Relaxed structures from a DFT study of the aqueous cleavage of the Si-Ge bond of SiH2(OH)-Ge(SiH3)3 (a cluster model of SiGe) by water; 3 further explicit waters

They can include metastable forms and fragments. Learned potentials proposed many of the starting structures.

The reactants' complex (1 Ge, 20 H, 5 O and 4 Si atoms, singlet), relaxed in B3LYP-D4 in a continuum of water:
30
pbc="F F F"
O 1.355 0.163 -1.805
Si 2.008 1.026 -0.547
Ge 0.706 0.843 1.451
Si 1.524 2.416 3.059
Si -1.589 1.333 0.995
Si 0.876 -1.347 2.399
O -1.006 1.085 -2.869
O -1.659 -2.597 -0.768
O 0.945 -2.422 -1.49
O -2.852 -0.897 -2.54
H 1.221 -0.825 -1.677
H 3.4 0.578 -0.271
H 2.042 2.438 -1.001
H 0.732 2.324 4.313
H 1.418 3.803 2.535
H 2.95 2.144 3.383
H -2.352 1.446 2.267
H -1.712 2.619 0.26
H -2.199 0.254 0.179
H -0.005 -2.304 1.683
H 2.276 -1.841 2.316
H 0.473 -1.322 3.83
H -0.844 1.34 -3.79
H -0.136 0.759 -2.535
H -1.765 -2.187 0.104
H -2.119 -1.982 -1.396
H 0.005 -2.523 -1.181
H 1.491 -2.814 -0.791
H -2.993 -1.328 -3.396
H -2.19 -0.18 -2.716

The products' complex (1 Ge, 20 H, 5 O and 4 Si atoms, singlet), relaxed in B3LYP-D4 in a continuum of water:
30
pbc="F F F"
O 2.157 1.082 0.929
Si 3.028 0.712 -0.413
Ge -1.008 -0.939 0.832
Si -1.211 0.1 2.974
Si 0.654 -2.653 0.89
Si -3.104 -1.891 0.181
O 2.422 -0.531 -1.303
O 0.149 -0.147 -2.773
O 0.16 2.84 0.574
O -0.305 2.52 -2.097
H -0.639 0.136 -0.204
H 4.349 0.243 0.052
H 3.132 1.925 -1.264
H -2.206 1.204 2.932
H -1.667 -0.9 3.976
H 0.091 0.653 3.425
H 1.939 -2.162 1.446
H 0.161 -3.751 1.766
H 0.89 -3.218 -0.463
H -3.511 -2.948 1.144
H -3.004 -2.504 -1.17
H -4.17 -0.854 0.145
H 0.475 3.75 0.684
H 1.6 -0.399 -1.835
H 0.215 -0.369 -3.716
H -0.569 -0.703 -2.427
H 1.409 1.734 0.832
H -0.049 2.754 -0.391
H -0.178 1.58 -2.363
H -1.212 2.735 -2.365

An intermediate (1 Ge, 20 H, 5 O and 4 Si atoms, singlet), relaxed in B3LYP-D4 in a continuum of water:
30
pbc="F F F"
O -1.238 -0.432 -0.172
Si 0.212 0.158 -0.815
Ge 1.688 -0.422 1.098
Si 1.889 -2.759 1.574
Si 1.038 0.592 3.166
Si 3.928 0.327 0.716
O -2.622 2.743 -1.853
O -2.492 -1.341 -3.358
O -0.967 0.7 -2.438
O -3.386 1.253 0.295
H -1.142 -0.94 0.648
H 0.914 -0.656 -1.833
H 0.467 1.616 -0.765
H 2.816 -3.045 2.705
H 2.398 -3.504 0.389
H 0.567 -3.348 1.93
H 0.961 2.075 3.031
H 1.978 0.3 4.284
H -0.31 0.12 3.591
H 4.512 -0.312 -0.497
H 3.974 1.801 0.504
H 4.836 0.017 1.856
H -3.014 2.308 -1.054
H -3.357 2.845 -2.478
H -2.099 -1.797 -4.119
H -1.527 -0.04 -2.793
H -2.57 -2.027 -2.676
H -1.586 1.466 -2.274
H -3.239 1.672 1.157
H -2.629 0.632 0.179

An intermediate (1 Ge, 20 H, 5 O and 4 Si atoms, singlet), relaxed in B3LYP-D4 in a continuum of water:
30
pbc="F F F"
O 1.54 -1.803 -0.03
Si 2.756 -0.901 -0.691
Ge -0.801 0.423 1.139
Si -2.877 1.062 2.176
Si 0.629 0.953 3.003
Si -0.433 2.488 -0.047
O -0.056 -3.559 -1.399
O -0.196 -0.088 -3.18
O 2.169 0.224 -1.763
O -1.504 -1.466 -1.509
H 0.788 -1.318 0.391
H 3.512 -0.184 0.358
H 3.574 -1.857 -1.456
H -2.88 2.38 2.884
H -3.991 1.141 1.182
H -3.323 0.064 3.196
H 2.072 0.933 2.614
H 0.5 -0.042 4.111
H 0.407 2.288 3.641
H -1.313 2.615 -1.25
H -0.618 3.762 0.716
H 0.965 2.571 -0.585
H 0.648 -3.121 -0.864
H -0.397 -4.283 -0.848
H -0.568 0.803 -3.285
H 2.042 1.136 -1.446
H -1.006 -0.883 -2.219
H 0.676 0.042 -2.737
H -1.318 -1.013 -0.628
H -0.998 -2.368 -1.472
